Relaxed structures: R-3m NaYS2(10-14) on P63/mmc WSe2(0001)

3 cells of NaYS2(10-14) on 10 of WSe2(0001), with [3-2-1-1] along [5-4-10]; the film is strained by +1.7% and −2.3% in the plane and +0.4% along its normal. The learned potential PET-MAD placed the film on the substrate, for up to three pairs of terminations. DFT then relaxed up to 6 Å on each side of the interface, with the rest of the substrate held and the rest of the film rigid, and the same atoms of each slab alone.

The interface (21 Na, 42 S, 80 Se, 40 W and 21 Y atoms), relaxed in r2SCAN+rVV10:
204
Lattice="-1.6497 8.5719 0 -9.8979 -5.7146 0 0 0 57.6" pbc="T T F"
Se -9.892 -1.912 7.081
Se -6.592 -1.912 7.081
Se -8.242 0.946 7.081
Se -4.942 0.946 7.081
Se -1.643 0.946 7.081
Se -9.892 3.803 7.081
Se -6.592 3.803 7.081
Se -3.293 3.803 7.081
Se -4.942 6.66 7.081
Se -1.643 6.66 7.081
W -9.894 -3.816 8.744
W -8.245 -0.959 8.744
W -4.945 -0.959 8.744
W -9.894 1.898 8.744
W -6.595 1.898 8.744
W -3.296 1.898 8.744
W -8.245 4.755 8.744
W -4.945 4.755 8.744
W -1.646 4.755 8.744
W -3.296 7.613 8.744
Se -9.894 -1.912 10.405
Se -6.595 -1.912 10.405
Se -8.245 0.945 10.405
Se -4.945 0.945 10.405
Se -1.646 0.945 10.405
Se -9.894 3.803 10.405
Se -6.595 3.803 10.405
Se -3.295 3.803 10.405
Se -4.945 6.66 10.405
Se -1.646 6.66 10.405
Se -9.898 -3.81 13.721
Se -6.599 -3.81 13.721
Se -8.248 -0.952 13.721
Se -4.949 -0.952 13.721
Se -1.65 -0.952 13.721
Se -9.898 1.905 13.721
Se -6.599 1.905 13.721
Se -3.299 1.905 13.721
Se -4.949 4.762 13.721
Se -1.65 4.762 13.721
W -8.248 -4.762 15.387
W -9.898 -1.905 15.387
W -6.599 -1.905 15.387
W -3.299 -1.905 15.387
W -8.248 0.952 15.387
W -4.949 0.952 15.387
W -1.65 0.952 15.387
W -6.599 3.81 15.387
W -3.299 3.81 15.387
W -1.65 6.667 15.387
Se -9.898 -3.81 17.053
Se -6.599 -3.81 17.053
Se -8.248 -0.952 17.053
Se -4.949 -0.952 17.053
Se -1.65 -0.952 17.053
Se -9.898 1.905 17.053
Se -6.599 1.905 17.053
Se -3.299 1.905 17.053
Se -4.949 4.762 17.053
Se -1.65 4.762 17.053
Se -8.248 -4.762 20.262
Se -9.898 -1.905 20.262
Se -6.599 -1.905 20.262
Se -3.299 -1.905 20.262
Se -8.248 0.952 20.262
Se -4.949 0.952 20.262
Se -1.65 0.952 20.262
Se -6.599 3.81 20.262
Se -3.299 3.81 20.262
Se -1.65 6.667 20.262
W -9.898 -3.81 21.929
W -6.599 -3.81 21.929
W -8.248 -0.952 21.929
W -4.949 -0.952 21.929
W -1.65 -0.952 21.929
W -9.898 1.905 21.929
W -6.599 1.905 21.929
W -3.299 1.905 21.929
W -4.949 4.762 21.929
W -1.65 4.762 21.929
Se -8.248 -4.762 23.595
Se -9.898 -1.905 23.595
Se -6.599 -1.905 23.595
Se -3.299 -1.905 23.595
Se -8.248 0.952 23.595
Se -4.949 0.952 23.595
Se -1.65 0.952 23.595
Se -6.599 3.81 23.595
Se -3.299 3.81 23.595
Se -1.65 6.667 23.595
Se -9.878 -3.808 26.848
Se -4.936 -0.95 26.842
Se -6.592 1.904 26.847
Se -3.289 1.9 26.84
Se -8.231 4.768 26.849
Se -4.937 4.768 26.838
Se -1.638 4.767 26.843
Se -3.279 7.627 26.842
Se -8.239 -0.949 26.851
Se -9.881 1.913 26.851
W -9.893 -1.906 28.51
W -6.582 -1.899 28.514
W -8.241 0.955 28.519
W -4.94 0.952 28.508
W -1.634 0.957 28.51
W -9.877 3.816 28.519
W -6.58 3.811 28.509
W -3.292 3.807 28.498
W -4.929 6.675 28.506
W -1.635 6.674 28.513
Se -9.88 -3.808 30.181
Se -8.246 -0.959 30.179
Se -4.926 -0.953 30.177
Se -9.886 1.914 30.187
Se -6.587 1.907 30.181
Se -3.291 1.904 30.172
Se -8.213 4.773 30.181
Se -4.929 4.773 30.169
Se -1.656 4.761 30.17
Se -3.28 7.629 30.177
S -6.716 -0.719 33.412
S -10.569 0.246 33.413
S -4.545 6.89 33.4
Na -0.354 -0.163 33.487
Na -4.191 0.783 33.504
Na -8.041 1.74 33.492
S -7.69 -4.305 33.569
Y -5.264 -2.934 33.601
Y -9.094 -1.958 33.607
S -1.615 2.38 33.553
S -5.465 3.314 33.556
Y -3.047 4.706 33.601
Y -7.725 -4.416 36.296
S -5.311 -3.055 36.255
S -9.156 -2.095 36.261
Na -2.77 -1.531 36.284
Na -6.609 -0.576 36.288
Na -10.461 0.38 36.288
Y -1.67 2.257 36.292
Y -5.521 3.204 36.292
S -3.109 4.571 36.255
S -0.23 -0.028 36.389
S -4.071 0.925 36.389
S -7.922 1.876 36.389
S -7.742 -4.441 39.051
Na -5.204 -2.93 39.129
Na -9.054 -1.978 39.129
Y -0.255 -0.073 39.129
Y -4.104 0.88 39.129
Y -7.953 1.832 39.129
S -1.694 2.226 39.051
S -5.543 3.178 39.051
Na -3.005 4.689 39.129
S -2.667 -1.42 39.208
S -6.516 -0.467 39.208
S -10.366 0.485 39.208
S -0.309 -0.12 41.874
S -4.158 0.832 41.874
S -8.007 1.785 41.874
Na -7.669 -4.324 41.952
S -5.131 -2.813 42.031
S -8.981 -1.861 42.031
Y -2.719 -1.466 41.953
Y -6.568 -0.514 41.953
Y -10.417 0.439 41.953
Na -1.62 2.343 41.952
Na -5.469 3.296 41.952
S -2.932 4.806 42.031
S -2.773 -1.513 44.697
S -6.622 -0.561 44.697
S -10.472 0.392 44.697
Y -5.183 -2.859 44.776
Y -9.032 -1.907 44.776
Na -0.235 -0.002 44.776
Na -4.084 0.95 44.776
Na -7.933 1.902 44.776
Y -2.984 4.76 44.776
S -7.596 -4.206 44.854
S -1.547 2.461 44.854
S -5.396 3.413 44.854
S -5.213 -2.904 47.518
S -9.063 -1.952 47.518
S -3.014 4.715 47.518
Y -7.615 -4.232 47.614
Na -2.676 -1.41 47.624
Na -6.525 -0.457 47.624
S -0.13 0.112 47.622
Na -10.374 0.495 47.624
S -3.979 1.065 47.622
S -7.828 2.017 47.622
Y -1.566 2.435 47.614
Y -5.415 3.388 47.614
S -7.676 -4.37 50.346
Y -0.187 -0.036 50.264
Y -4.036 0.917 50.264
Y -7.885 1.869 50.264
S -1.627 2.297 50.346
S -5.476 3.25 50.346
Na -5.1 -2.775 50.426
Na -8.95 -1.823 50.426
Na -2.901 4.844 50.426
S -2.553 -1.265 50.555
S -6.402 -0.313 50.555
S -10.251 0.64 50.555

The strained slab of R-3m NaYS2(10-14) alone (21 Na, 42 S and 21 Y atoms), relaxed in r2SCAN+rVV10:
84
Lattice="-1.6497 8.5719 0 -9.8979 -5.7146 0 0 0 30.24" pbc="T T F"
S -2.876 -1.658 6.524
S -6.727 -0.706 6.52
S -10.576 0.246 6.517
Na -0.351 -0.16 6.649
Na -4.201 0.794 6.645
Na -8.049 1.747 6.647
S -7.654 -4.265 6.725
S -1.605 2.402 6.724
S -5.455 3.354 6.724
Y -5.247 -2.886 6.811
Y -9.095 -1.933 6.81
Y -3.046 4.732 6.809
Na -2.758 -1.518 9.442
Na -10.458 0.39 9.445
Y -7.717 -4.408 9.458
S -5.307 -3.039 9.453
S -9.155 -2.086 9.452
Na -6.607 -0.562 9.451
Y -1.669 2.26 9.459
Y -5.518 3.211 9.458
S -3.106 4.58 9.45
S -0.222 -0.02 9.555
S -4.071 0.933 9.555
S -7.921 1.885 9.555
S -7.737 -4.433 12.219
S -1.688 2.234 12.219
S -5.537 3.187 12.219
Na -5.199 -2.922 12.297
Na -9.048 -1.97 12.297
Y -0.249 -0.064 12.298
Y -4.098 0.888 12.298
Y -7.947 1.841 12.298
Na -2.999 4.697 12.297
S -2.661 -1.411 12.376
S -6.511 -0.459 12.376
S -10.36 0.493 12.376
S -0.303 -0.112 15.042
S -4.152 0.841 15.042
S -8.001 1.793 15.042
Na -7.663 -4.316 15.121
Y -2.713 -1.458 15.121
Y -6.562 -0.505 15.121
Y -10.412 0.447 15.121
Na -1.614 2.352 15.121
Na -5.463 3.304 15.121
S -5.126 -2.805 15.199
S -8.975 -1.852 15.199
S -2.926 4.815 15.199
Y -5.177 -2.851 17.944
Y -9.027 -1.899 17.944
S -2.767 -1.505 17.866
S -6.616 -0.552 17.866
Na -0.229 0.006 17.944
S -10.466 0.4 17.866
Na -4.079 0.958 17.944
Na -7.928 1.911 17.944
Y -2.978 4.768 17.944
S -7.59 -4.198 18.023
S -1.541 2.469 18.023
S -5.39 3.421 18.023
S -5.208 -2.896 20.686
S -9.057 -1.943 20.686
S -3.008 4.724 20.686
Y -7.609 -4.223 20.782
Na -2.67 -1.401 20.792
Na -6.519 -0.449 20.792
S -0.124 0.121 20.791
Na -10.368 0.503 20.792
S -3.973 1.073 20.791
S -7.822 2.026 20.791
Y -1.56 2.444 20.782
Y -5.41 3.396 20.782
Y -0.181 -0.027 23.433
Y -4.03 0.925 23.433
Y -7.879 1.877 23.433
S -7.67 -4.362 23.514
S -1.621 2.306 23.514
S -5.471 3.258 23.514
Na -5.095 -2.767 23.594
Na -8.944 -1.815 23.594
Na -2.895 4.852 23.594
S -2.547 -1.257 23.723
S -6.396 -0.304 23.723
S -10.245 0.648 23.723
